Relaxed surfaces of Tl4In2Se5 (P31m)

Miller indices refer to the conventional cell with roughly a = 7.3 Å, c = 7.2 Å. A slab's termination, or an adsorbate's site, needn't be the most stable one. Unless it was free, the lattice is the bulk crystal's, which may come from another functional.

A (11-23) slab (10 In, 25 Se and 20 Tl atoms), relaxed in r2SCAN+rVV10 with the first 22 atoms held:
55
Lattice="12.5998 0 0 6.2999 13.2434 0 0 0 25.5635" pbc="T T F"
Tl 10.822 6.535 11.322
Tl 14.378 6.535 11.322
Tl 6.3 12.203 11.334
Tl 6.3 6.075 11.638
Se 4.2 8.16 11.874
Se 8.4 8.16 11.874
In 10.5 12.589 11.896
In 14.7 12.589 11.896
Se 2.191 1.015 12.091
Se 10.409 1.015 12.091
Se 6.3 0.886 12.18
Tl 4.522 3.538 13.383
Tl 8.078 3.538 13.383
Tl 12.6 9.206 13.395
Tl 12.6 3.078 13.699
Se 10.5 5.163 13.935
Se 14.7 5.163 13.935
In 8.4 9.592 13.957
In 16.8 9.592 13.957
Se 6.3 11.133 14.241
Se 10.409 11.262 14.152
Se 14.79 11.262 14.152
Tl 4.535 0.096 7.472
Tl 8.065 0.096 7.472
Se 1.991 1.403 7.716
Se 10.609 1.403 7.716
Tl 6.3 12.591 7.918
Tl 8.075 9.601 9.34
Tl 17.125 9.601 9.34
Tl 6.3 2.469 9.455
Se 10.442 11.306 9.69
Se 14.758 11.306 9.69
In 2.147 2.608 9.929
In 10.453 2.608 9.929
Tl 12.6 9.271 9.861
Se 4.066 4.262 10.219
Se 8.534 4.262 10.219
Se 12.6 3.841 10.743
Tl 6.3 6.49 15.03
Tl 1.836 0.41 15.159
Tl 10.763 0.41 15.159
In 10.528 6.782 15.926
In 14.672 6.782 15.926
Se 4.198 1.889 16.188
Se 8.402 1.889 16.188
Se 4.198 8.255 16.177
Se 8.402 8.255 16.177
Se 12.6 8.356 16.152
Tl 12.6 12.937 16.178
Tl 12.6 3.384 17.11
In 4.197 4.058 17.365
In 8.403 4.058 17.365
Se 6.3 5.39 17.972
Se 10.494 5.297 18.122
Se 14.705 5.297 18.122

A (10-11) slab (6 In, 15 Se and 12 Tl atoms), relaxed in r2SCAN+rVV10 with the first 14 atoms held:
33
Lattice="7.2745 0 0 3.6373 9.7984 0 0 0 29.0573" pbc="T T F"
In 3.637 0.466 11.565
Tl 2.611 4.781 12.025
Se 1.265 1.372 12.207
Tl 3.637 8.392 12.735
Se 7.275 5.628 13.156
Se 8.382 9.762 13.885
Tl 6.248 3.017 14.126
Se 3.637 4.278 14.765
In 7.275 7.564 14.781
Tl 2.053 1.874 15.488
Se 4.902 8.354 15.563
In 3.637 6.214 16.39
Tl 6.248 0.731 16.85
Se 8.539 7.12 17.032
Tl 6.581 9.155 7.216
Se 0.274 0.244 8.129
Tl 3.052 2.533 8.245
Se 8.239 4.264 9.158
Tl 3.016 7.466 9.332
Se 7.521 8.374 9.895
In 7.276 2.002 9.953
Tl 5.937 5.822 10.509
Se 4.903 2.63 10.858
Tl 7.048 4.474 17.261
Se 3.682 1.6 17.944
Se 4.639 5.727 18.789
In 3.364 3.555 19.547
Se 0.299 0.035 19.625
Se 8.169 4.258 20.128
Tl 9.596 7.338 20.162
Tl 6.929 9.545 20.154
In 6.682 2.188 20.504
Se 4.482 2.547 21.691

A (10-12) slab (8 In, 20 Se and 16 Tl atoms), relaxed in r2SCAN+rVV10 with the first 22 atoms held:
44
Lattice="7.2745 0 0 0 14.6654 0 0 0 29.5692" pbc="T T F"
Se 4.902 3.506 11.716
In 3.637 1.214 11.793
Tl 2.611 8.192 11.828
Se 3.637 10.977 11.771
Tl 0 13.726 12.282
Se 1.265 1.858 12.698
Tl 5.69 6.665 12.738
Se 0 9.173 12.845
Tl 2.611 5.137 13.648
Se 4.745 14.641 13.819
In 3.637 12.271 13.942
Se 1.265 12.759 14.94
Se 0 5.565 14.995
In 0 10.466 15.017
Tl 6.248 2.78 15.052
Tl 3.637 8.314 15.506
Se 4.902 11.111 15.922
Tl 2.053 1.252 15.962
Se 3.637 3.761 16.069
Tl 6.248 14.39 16.871
Se 1.108 9.229 17.043
In 0 6.858 17.166
Tl 3.135 1.839 7.391
Se 0.372 2.254 8.415
Tl 6.849 14.207 8.865
Tl 3.023 4.496 9.345
Tl 2.36 12.144 9.435
Se 3.939 14.628 9.556
Se 0.813 5.667 10.688
Tl 6.372 10.837 10.657
In 0.031 3.22 10.78
Se 4.814 7.392 17.988
Se 3.688 0.219 18.116
In 3.539 5.087 18.27
Tl 7.079 3.066 18.441
Se 1.136 5.631 19.136
Tl 6.16 10.244 19.124
Se 0.386 12.894 19.202
Tl 3.421 12.428 19.638
Se 4.778 3.858 20.194
In 3.461 1.62 20.279
In 6.851 0.011 20.767
Se 1.01 2.098 21.082
Se 4.589 14.547 21.894

A (10-13) slab (10 In, 25 Se and 20 Tl atoms), relaxed in r2SCAN+rVV10 with the first 29 atoms held:
55
Lattice="7.2745 0 0 3.6373 20.3352 0 0 0 29.2171" pbc="T T F"
In 3.637 1.526 11.722
Se 3.637 15.073 11.698
Tl 6.248 10.961 11.85
Tl 3.637 19.658 11.863
Se 4.902 3.802 12.009
Se 1.265 2.019 12.717
Tl 2.611 8.411 12.862
Se 3.637 11.17 13.248
In 7.275 17.957 13.272
Tl 5.69 6.758 13.519
Se 8.382 20.318 13.526
Se 7.275 9.218 14.023
In 3.637 16.006 14.047
Tl 2.611 5.106 14.175
Tl 7.275 13.803 14.188
Se 4.902 18.282 14.334
Se 8.539 16.499 15.042
Tl 6.248 2.556 15.187
Se 7.275 5.314 15.573
In 3.637 12.102 15.597
Tl 2.053 0.903 15.844
Se 4.745 14.463 15.851
Se 3.637 3.363 16.348
In 7.275 10.151 16.372
Tl 3.637 7.947 16.513
Tl 9.885 19.586 16.5
Se 8.539 12.427 16.659
Se 4.902 10.643 17.367
Tl 6.248 17.036 17.512
Tl 3.043 2.806 7.41
Se 7.56 3.026 8.512
Tl 6.817 0.318 8.553
Tl 5.992 18.585 8.76
Se 3.919 0.638 9.301
Tl 3.074 5.029 9.78
Tl 10.039 17.128 9.772
Tl 6.278 14.264 10.707
Se 7.315 17.008 10.881
In 7.299 3.659 11.015
Se 8.172 6.057 11.229
Tl 9.269 12.644 11.48
Se 7.272 19.759 17.744
In 7.218 6.323 17.961
Se 8.487 8.612 18.067
Tl 9.107 15.352 18.222
Tl 7.165 2.32 18.493
Se 3.658 17.667 18.602
In 3.573 4.382 18.721
Se 4.789 6.703 18.858
Se 1.134 4.698 19.617
In 3.543 0.492 20.118
Se 4.841 2.741 20.304
In 10.495 19.324 20.491
Se 1.103 0.957 20.944
Se 8.297 19.046 21.638
